Relaxed structures: P6/mmm YCu5(10-10) on Pm-3n Nb3Ge(100)

4 cells of YCu5(10-10) on 3 of Nb3Ge(100), with [1-210] along [010]; the film is strained by +2.8% and −4.0% in the plane and +1.0% along its normal. The learned potential PET-MAD placed the film on the substrate, for up to three pairs of terminations. DFT then relaxed up to 6 Å on each side of the interface, with the rest of the substrate held and the rest of the film rigid, and the same atoms of each slab alone.

The interface (60 Cu, 15 Ge, 45 Nb and 12 Y atoms), relaxed in r2SCAN+rVV10:
132
Lattice="5.1336 0 0 0 15.4007 0 0 0 38.4" pbc="T T F"
Nb 3.904 0.002 7.31
Ge 2.569 2.573 7.295
Nb 1.235 5.131 7.307
Nb 3.904 5.136 7.31
Ge 2.569 7.707 7.295
Nb 1.235 10.265 7.307
Nb 3.904 10.27 7.31
Ge 2.569 12.84 7.295
Nb 1.235 15.398 7.307
Nb 0.003 2.568 8.288
Nb 0.003 7.701 8.288
Nb 0.003 12.835 8.288
Nb 2.567 1.281 9.725
Nb 2.567 3.854 9.727
Nb 2.567 6.415 9.725
Nb 2.567 8.987 9.727
Nb 2.567 11.548 9.725
Nb 2.567 14.121 9.727
Ge 0 5.132 9.792
Ge 0 10.265 9.792
Ge 0 15.399 9.792
Nb 5.133 2.565 10.977
Nb 5.133 7.699 10.977
Nb 5.133 12.832 10.977
Nb 1.283 0 12.282
Nb 3.85 0 12.282
Ge 2.567 2.567 12.282
Nb 1.283 5.134 12.282
Nb 3.85 5.134 12.282
Ge 2.567 7.7 12.282
Nb 1.283 10.267 12.282
Nb 3.85 10.267 12.282
Ge 2.567 12.834 12.282
Nb 0 2.568 13.555
Nb 0 7.699 13.554
Nb 0 12.835 13.59
Nb 2.567 1.279 14.818
Nb 2.567 3.846 14.808
Nb 2.566 6.422 14.808
Nb 2.567 8.99 14.816
Ge 0 5.134 14.852
Ge 0 10.289 14.86
Nb 2.567 11.56 14.88
Nb 2.567 14.111 14.879
Ge 0 15.383 14.86
Nb 0 2.509 16.149
Nb 0 7.761 16.147
Nb 0.001 12.839 16.206
Ge 2.567 2.565 17.226
Ge 2.567 7.703 17.223
Nb 1.247 0.052 17.446
Nb 3.886 0.053 17.446
Nb 1.261 5.135 17.387
Nb 3.873 5.136 17.389
Nb 1.248 10.217 17.442
Nb 3.886 10.216 17.442
Ge 2.568 12.835 17.386
Nb 0.002 2.889 18.67
Nb 0.001 7.386 18.666
Nb 0.001 12.815 18.724
Cu 2.569 3.346 19.491
Cu 2.569 6.944 19.495
Cu 2.569 11.285 19.541
Cu 2.569 14.403 19.54
Cu 1.383 9.016 20.247
Cu 3.756 9.016 20.248
Cu 1.388 1.278 20.256
Cu 3.75 1.278 20.258
Cu 1.216 5.144 20.293
Cu 3.922 5.143 20.295
Cu 0.002 14.818 20.424
Cu 0.002 10.875 20.514
Cu 1.369 12.851 20.912
Cu 3.769 12.851 20.913
Cu 0.003 3.164 21.2
Cu 0.003 7.123 21.197
Cu 0.003 1.15 22.435
Cu 0.003 9.126 22.444
Y 2.57 3.219 22.47
Cu 0.003 5.143 22.532
Y 2.569 7.072 22.469
Y 2.569 10.815 22.503
Y 2.569 14.878 22.503
Cu 0.003 12.839 22.71
Cu 0.003 3.185 23.913
Cu 0.003 7.096 23.916
Cu 0.003 14.779 24.049
Cu 0.003 10.902 24.051
Cu 1.286 1.291 24.71
Cu 3.853 1.29 24.709
Cu 1.286 5.141 24.71
Cu 3.853 5.141 24.709
Cu 1.286 8.991 24.71
Cu 3.853 8.991 24.709
Cu 1.286 12.841 24.71
Cu 3.853 12.841 24.709
Cu 2.57 3.215 25.438
Cu 2.57 7.065 25.438
Cu 2.57 10.915 25.438
Cu 2.57 14.766 25.438
Cu 2.569 1.291 26.863
Y 0.002 3.22 26.862
Cu 2.569 5.141 26.863
Y 0.002 7.07 26.862
Cu 2.569 8.991 26.863
Y 0.002 10.92 26.862
Cu 2.569 12.841 26.863
Y 0.002 14.77 26.862
Cu 2.567 3.215 28.288
Cu 2.567 7.065 28.288
Cu 2.567 10.915 28.288
Cu 2.567 14.766 28.288
Cu 1.293 1.29 29.043
Cu 3.842 1.291 29.045
Cu 1.293 5.141 29.043
Cu 3.842 5.141 29.045
Cu 1.293 8.991 29.043
Cu 3.842 8.991 29.045
Cu 1.293 12.841 29.043
Cu 3.842 12.841 29.045
Cu 0.003 3.215 29.745
Cu 0.003 7.065 29.745
Cu 0.003 10.915 29.745
Cu 0.003 14.765 29.745
Y 2.57 3.214 31.092
Y 2.57 7.064 31.092
Y 2.57 10.914 31.092
Y 2.57 14.764 31.092
Cu 5.128 1.29 31.17
Cu 5.128 5.14 31.17
Cu 5.128 8.99 31.17
Cu 5.128 12.84 31.17

The strained slab of P6/mmm YCu5(10-10) alone (60 Cu and 12 Y atoms), relaxed in r2SCAN+rVV10:
72
Lattice="5.1336 0 0 0 15.4007 0 0 0 25.6" pbc="T T F"
Cu 2.571 3.222 7.11
Cu 2.575 7.072 7.11
Cu 2.572 10.922 7.11
Cu 2.574 14.772 7.11
Cu 1.337 1.296 7.814
Cu 3.809 1.297 7.814
Cu 1.336 5.147 7.814
Cu 3.809 5.146 7.814
Cu 1.336 8.996 7.814
Cu 3.81 8.998 7.814
Cu 1.337 12.848 7.814
Cu 3.81 12.846 7.814
Cu 0.007 3.222 8.305
Cu 0.005 7.072 8.303
Cu 0.008 10.922 8.307
Cu 0.006 14.772 8.303
Y 2.574 3.222 9.847
Y 2.573 7.073 9.847
Y 2.574 10.923 9.848
Y 2.574 14.773 9.847
Cu 0.007 1.296 9.87
Cu 0.007 5.147 9.87
Cu 0.007 8.996 9.87
Cu 0.007 12.848 9.87
Cu 0.008 3.222 11.322
Cu 0.007 7.072 11.323
Cu 0.008 10.922 11.321
Cu 0.008 14.773 11.323
Cu 1.291 1.297 12.044
Cu 3.858 1.297 12.044
Cu 1.291 5.147 12.044
Cu 3.858 5.147 12.044
Cu 1.291 8.997 12.044
Cu 3.858 8.997 12.044
Cu 1.291 12.848 12.044
Cu 3.858 12.847 12.044
Cu 2.575 3.221 12.773
Cu 2.575 7.072 12.773
Cu 2.575 10.922 12.773
Cu 2.575 14.772 12.773
Cu 2.574 1.297 14.198
Y 0.007 3.226 14.197
Cu 2.574 5.147 14.198
Y 0.007 7.076 14.197
Cu 2.574 8.998 14.198
Y 0.007 10.926 14.197
Cu 2.574 12.848 14.198
Y 0.007 14.776 14.197
Cu 2.572 3.221 15.622
Cu 2.572 7.072 15.622
Cu 2.572 10.922 15.622
Cu 2.572 14.772 15.622
Cu 1.298 1.297 16.378
Cu 3.847 1.297 16.38
Cu 1.298 5.147 16.378
Cu 3.847 5.147 16.38
Cu 1.298 8.997 16.378
Cu 3.847 8.998 16.38
Cu 1.298 12.847 16.378
Cu 3.847 12.848 16.38
Cu 0.008 3.221 17.08
Cu 0.008 7.072 17.08
Cu 0.008 10.922 17.08
Cu 0.008 14.772 17.08
Y 2.575 3.22 18.427
Y 2.575 7.07 18.427
Y 2.575 10.921 18.427
Y 2.575 14.771 18.427
Cu 0 1.296 18.505
Cu 0 5.146 18.505
Cu 0 8.997 18.505
Cu 0 12.847 18.505

The interface (60 Cu, 15 Ge, 45 Nb and 12 Y atoms), relaxed in r2SCAN+rVV10:
132
Lattice="5.1336 0 0 0 15.4007 0 0 0 38.4" pbc="T T F"
Nb 5.125 2.557 6.989
Nb 5.125 7.691 6.989
Nb 5.125 12.824 6.989
Nb 2.565 3.801 8.248
Ge 5.128 5.129 8.201
Nb 2.565 8.935 8.248
Ge 5.128 10.262 8.201
Nb 2.565 14.069 8.248
Ge 5.128 15.396 8.201
Nb 2.564 1.328 8.258
Nb 2.564 6.461 8.258
Nb 2.564 11.595 8.258
Nb 0.004 2.564 9.385
Nb 0.004 7.698 9.385
Nb 0.004 12.831 9.385
Nb 1.292 5.132 10.733
Nb 3.844 5.132 10.736
Nb 1.292 10.265 10.733
Nb 3.844 10.265 10.736
Nb 1.292 15.399 10.733
Nb 3.844 15.399 10.736
Ge 2.57 2.565 10.823
Ge 2.57 7.698 10.823
Ge 2.57 12.832 10.823
Nb 0.003 2.566 12.023
Nb 0.003 7.7 12.023
Nb 0.003 12.833 12.023
Ge 0 0 13.322
Nb 2.567 1.283 13.322
Nb 2.567 3.85 13.322
Ge 0 5.134 13.322
Nb 2.567 6.417 13.322
Nb 2.567 8.984 13.322
Ge 0 10.267 13.322
Nb 2.567 11.551 13.322
Nb 2.567 14.117 13.322
Nb 5.128 2.582 14.639
Nb 0.015 12.835 14.586
Nb 5.125 7.705 14.669
Nb 1.258 5.162 15.836
Nb 3.808 5.151 15.795
Ge 2.589 12.848 15.843
Nb 1.302 0.035 15.863
Nb 3.873 0.036 15.87
Ge 2.556 2.578 15.909
Ge 2.557 7.718 15.933
Nb 1.298 10.254 15.859
Nb 3.864 10.253 15.861
Nb 0.023 12.881 17.15
Nb 5.114 2.522 17.334
Nb 0.001 7.766 17.44
Ge 4.977 5.101 18.059
Ge 0.019 10.469 18.2
Ge 0.064 15.307 18.266
Nb 2.419 3.874 18.421
Nb 2.598 11.632 18.377
Nb 2.636 14.114 18.38
Nb 2.518 6.428 18.463
Nb 2.659 1.325 18.567
Nb 2.646 9.024 18.606
Cu 0.266 13.039 19.761
Cu 0.195 1.616 19.898
Cu 0.174 9.066 19.985
Cu 0.446 5.409 20.188
Cu 4.114 3.479 20.6
Cu 4.089 7.238 20.635
Cu 4.131 11.108 20.644
Cu 4.111 15 20.633
Cu 1.452 15.063 20.709
Cu 1.524 7.384 20.835
Cu 1.441 11.027 20.753
Cu 1.458 3.352 20.894
Cu 2.753 13.038 21.001
Cu 2.775 5.344 21.2
Cu 2.876 1.523 21.357
Cu 2.898 9.221 21.409
Y 0.245 13.067 22.744
Y 0.26 1.485 22.841
Cu 2.906 3.474 22.843
Cu 2.89 7.243 22.844
Cu 2.849 11.222 22.798
Cu 2.835 14.92 22.775
Y 0.256 5.356 22.918
Y 0.28 9.229 22.875
Cu 2.842 1.501 24.233
Cu 2.852 9.227 24.236
Cu 2.839 5.365 24.317
Cu 2.838 13.073 24.297
Cu 1.571 3.441 25.02
Cu 4.138 3.441 25.021
Cu 1.571 7.291 25.02
Cu 4.138 7.291 25.021
Cu 1.571 11.141 25.02
Cu 4.138 11.141 25.021
Cu 1.571 14.992 25.02
Cu 4.138 14.992 25.021
Cu 0.288 1.515 25.749
Cu 0.288 5.366 25.749
Cu 0.288 9.216 25.749
Cu 0.288 13.066 25.749
Y 2.854 1.52 27.174
Cu 0.287 3.441 27.174
Y 2.854 5.37 27.174
Cu 0.287 7.291 27.174
Y 2.854 9.22 27.174
Cu 0.287 11.142 27.174
Y 2.854 13.07 27.174
Cu 0.287 14.992 27.174
Cu 0.285 1.515 28.599
Cu 0.285 5.366 28.599
Cu 0.285 9.216 28.599
Cu 0.285 13.066 28.599
Cu 1.56 3.441 29.357
Cu 4.145 3.441 29.354
Cu 1.56 7.292 29.357
Cu 4.145 7.291 29.354
Cu 1.56 11.142 29.357
Cu 4.145 11.141 29.354
Cu 1.56 14.992 29.357
Cu 4.145 14.991 29.354
Cu 2.854 1.515 30.057
Cu 2.854 5.365 30.057
Cu 2.854 9.216 30.057
Cu 2.854 13.066 30.057
Y 0.288 1.514 31.404
Y 0.288 5.364 31.404
Y 0.288 9.214 31.404
Y 0.288 13.065 31.404
Cu 2.846 3.44 31.481
Cu 2.846 7.29 31.481
Cu 2.846 11.141 31.481
Cu 2.846 14.991 31.481

The interface (60 Cu, 15 Ge, 45 Nb and 12 Y atoms), relaxed in r2SCAN+rVV10:
132
Lattice="5.1336 0 0 0 15.4007 0 0 0 38.4" pbc="T T F"
Nb 5.125 2.557 6.602
Nb 5.125 7.691 6.602
Nb 5.125 12.824 6.602
Ge 5.128 5.129 7.814
Ge 5.128 10.262 7.814
Ge 5.128 15.396 7.814
Nb 2.564 1.328 7.871
Nb 2.565 3.801 7.861
Nb 2.564 6.461 7.871
Nb 2.565 8.935 7.861
Nb 2.564 11.595 7.871
Nb 2.565 14.069 7.861
Nb 0.004 2.564 8.998
Nb 0.004 7.698 8.998
Nb 0.004 12.831 8.998
Nb 1.292 5.132 10.346
Nb 3.844 5.132 10.349
Nb 1.292 10.265 10.346
Nb 3.844 10.265 10.349
Nb 1.292 15.399 10.346
Nb 3.844 15.399 10.349
Ge 2.57 2.565 10.436
Ge 2.57 7.698 10.436
Ge 2.57 12.832 10.436
Nb 0.003 2.566 11.636
Nb 0.003 7.7 11.636
Nb 0.003 12.833 11.636
Ge 0 0 12.935
Nb 2.567 1.283 12.935
Nb 2.567 3.85 12.935
Ge 0 5.134 12.935
Nb 2.567 6.417 12.935
Nb 2.567 8.984 12.935
Ge 0 10.267 12.935
Nb 2.567 11.551 12.935
Nb 2.567 14.117 12.935
Nb 0.003 7.703 14.225
Nb 0.001 2.57 14.263
Nb 0.001 12.836 14.256
Nb 1.297 0.006 15.431
Nb 3.84 0.007 15.431
Ge 2.568 2.577 15.506
Nb 1.287 5.125 15.479
Nb 3.85 5.126 15.479
Ge 2.569 7.708 15.455
Nb 1.285 10.284 15.484
Nb 3.852 10.284 15.484
Ge 2.568 12.832 15.491
Nb 0.003 7.716 16.872
Nb 0.002 2.617 16.992
Nb 0.002 12.794 16.973
Ge 0.002 15.399 17.726
Ge 0.002 5.223 17.873
Ge 0.002 10.207 17.888
Nb 2.57 1.301 18.04
Nb 2.569 6.444 17.953
Nb 2.569 8.976 17.969
Nb 2.569 14.122 18.003
Nb 2.569 3.841 18.113
Nb 2.569 11.582 18.096
Y 0.006 7.766 20.1
Cu 2.573 2.123 20.447
Y 0.006 3.804 20.403
Cu 2.573 5.693 20.386
Cu 2.574 9.881 20.375
Y 0.006 11.787 20.361
Cu 2.573 13.488 20.444
Y 0.009 0.112 20.486
Cu 2.575 7.792 21.635
Cu 2.577 0.1 21.813
Cu 2.572 11.658 21.939
Cu 2.573 3.941 21.964
Cu 1.28 5.896 22.514
Cu 3.868 5.894 22.513
Cu 1.284 9.701 22.503
Cu 3.865 9.703 22.503
Cu 1.286 2.006 22.602
Cu 3.864 2.008 22.601
Cu 1.283 13.592 22.592
Cu 3.866 13.589 22.591
Cu 0.006 7.803 23.168
Cu 0.006 0.099 23.342
Cu 0.009 3.965 23.289
Cu 0.01 11.632 23.266
Y 2.574 7.803 24.629
Y 2.574 0.096 24.72
Y 2.575 3.973 24.741
Cu 0.008 5.904 24.716
Cu 0.008 9.701 24.712
Y 2.575 11.627 24.729
Cu 0.008 13.556 24.749
Cu 0.008 2.039 24.754
Cu 0.008 0.1 26.172
Cu 0.008 3.95 26.172
Cu 0.008 7.801 26.172
Cu 0.008 11.651 26.172
Cu 1.291 2.026 26.902
Cu 3.858 2.026 26.901
Cu 1.291 5.876 26.902
Cu 3.858 5.876 26.901
Cu 1.291 9.726 26.902
Cu 3.858 9.726 26.901
Cu 1.291 13.576 26.902
Cu 3.858 13.576 26.901
Cu 2.573 0.1 27.597
Cu 2.573 3.95 27.597
Cu 2.573 7.801 27.597
Cu 2.573 11.651 27.597
Cu 2.572 2.026 29.048
Cu 2.572 5.876 29.048
Cu 2.572 9.726 29.048
Cu 2.572 13.576 29.048
Y 0.006 0.101 29.081
Y 0.006 3.951 29.081
Y 0.006 7.801 29.081
Y 0.006 11.652 29.081
Cu 2.572 0.1 30.612
Cu 2.572 3.95 30.612
Cu 2.572 7.8 30.612
Cu 2.572 11.65 30.612
Cu 1.225 2.025 31.094
Cu 3.917 2.025 31.094
Cu 1.225 5.875 31.094
Cu 3.917 5.876 31.094
Cu 1.225 9.725 31.094
Cu 3.917 9.726 31.094
Cu 1.225 13.575 31.094
Cu 3.917 13.576 31.094
Cu 0.003 0.1 31.848
Cu 0.003 3.95 31.848
Cu 0.003 7.8 31.848
Cu 0.003 11.65 31.848

The strained slab of P6/mmm YCu5(10-10) alone (60 Cu and 12 Y atoms), relaxed in r2SCAN+rVV10:
72
Lattice="5.1336 0 0 0 15.4007 0 0 0 25.6" pbc="T T F"
Y 0.022 0.118 7.126
Cu 2.581 2.047 7.06
Y 0.02 3.97 7.127
Cu 2.581 5.896 7.06
Y 0.023 7.819 7.128
Cu 2.581 9.747 7.061
Y 0.02 11.668 7.127
Cu 2.581 13.595 7.06
Cu 2.59 0.121 8.489
Cu 2.586 3.971 8.492
Cu 2.59 7.821 8.491
Cu 2.586 11.672 8.492
Cu 1.289 2.045 9.191
Cu 3.886 2.047 9.188
Cu 1.289 5.898 9.192
Cu 3.886 5.896 9.188
Cu 1.289 9.745 9.192
Cu 3.886 9.747 9.189
Cu 1.289 13.598 9.191
Cu 3.886 13.596 9.188
Cu 0.018 0.121 9.945
Cu 0.021 3.971 9.945
Cu 0.019 7.822 9.947
Cu 0.021 11.672 9.945
Y 2.586 0.12 11.379
Cu 0.019 2.046 11.388
Y 2.588 3.97 11.38
Cu 0.019 5.896 11.389
Y 2.587 7.821 11.38
Cu 0.02 9.747 11.389
Y 2.588 11.671 11.38
Cu 0.019 13.597 11.388
Cu 0.021 0.121 12.831
Cu 0.021 3.971 12.831
Cu 0.021 7.821 12.831
Cu 0.021 11.672 12.831
Cu 1.304 2.047 13.56
Cu 3.871 2.046 13.56
Cu 1.304 5.897 13.56
Cu 3.871 5.897 13.56
Cu 1.304 9.747 13.56
Cu 3.871 9.747 13.56
Cu 1.304 13.597 13.56
Cu 3.871 13.597 13.56
Cu 2.586 0.121 14.256
Cu 2.586 3.971 14.256
Cu 2.586 7.821 14.256
Cu 2.586 11.672 14.256
Y 0.019 0.122 15.739
Cu 2.585 2.046 15.707
Y 0.019 3.972 15.739
Cu 2.585 5.896 15.707
Y 0.019 7.822 15.739
Cu 2.585 9.747 15.707
Y 0.019 11.672 15.739
Cu 2.585 13.597 15.707
Cu 2.584 0.121 17.271
Cu 2.584 3.971 17.271
Cu 2.584 7.821 17.271
Cu 2.584 11.671 17.271
Cu 1.238 2.046 17.753
Cu 3.93 2.046 17.753
Cu 1.238 5.896 17.753
Cu 3.93 5.896 17.753
Cu 1.238 9.746 17.753
Cu 3.93 9.746 17.753
Cu 1.238 13.596 17.753
Cu 3.93 13.597 17.753
Cu 0.016 0.121 18.507
Cu 0.016 3.971 18.507
Cu 0.016 7.821 18.507
Cu 0.016 11.671 18.507
